Relaxed crystal structures

Cr(SO4)F (C2/c), relaxed in r2SCAN+U:
{"group": "C2/c", "cell": {"a": 6.674, "b": 7.831, "c": 7.109, "beta": 117.08}, "sites": [["Cr", "4b", 0, 0.5, 0], ["S", "4e", 0, 0.1683, 0.25], ["F", "4e", 0, 0.5895, 0.25], ["O", "8f", 0.1795, 0.0583, 0.4025], ["O", "8f", 0.0947, 0.2749, 0.1381]]}

CoCrO(PO4) (Imma), relaxed in r2SCAN+U:
{"group": "Imma", "cell": {"a": 5.297, "b": 5.386, "c": 12.255}, "sites": [["Cr", "4a", 0, 0, 0], ["Co", "4c", 0.25, 0.25, 0.25], ["P", "4e", 0, 0.25, 0.6267], ["O", "4e", 0, 0.25, 0.1176], ["O", "8i", 0.755, 0.25, 0.5554], ["O", "8h", 0, 0.012, 0.6916]]}

CoCrO(PO4) (C2/m), relaxed in r2SCAN+U:
{"group": "C2/m", "cell": {"a": 9.012, "b": 6.197, "c": 7.756, "beta": 118.47}, "sites": [["Cr", "4e", 0.25, 0.25, 0], ["Co", "4i", 0.0836, 0, 0.2477], ["P", "4i", 0.1002, 0.5, 0.2764], ["O", "4i", 0.1609, 0, 0.058], ["O", "4i", 0.1893, 0.5, 0.1433], ["O", "4i", 0.2293, 0.5, 0.487], ["O", "8j", -0.0162, 0.2984, 0.2244]]}
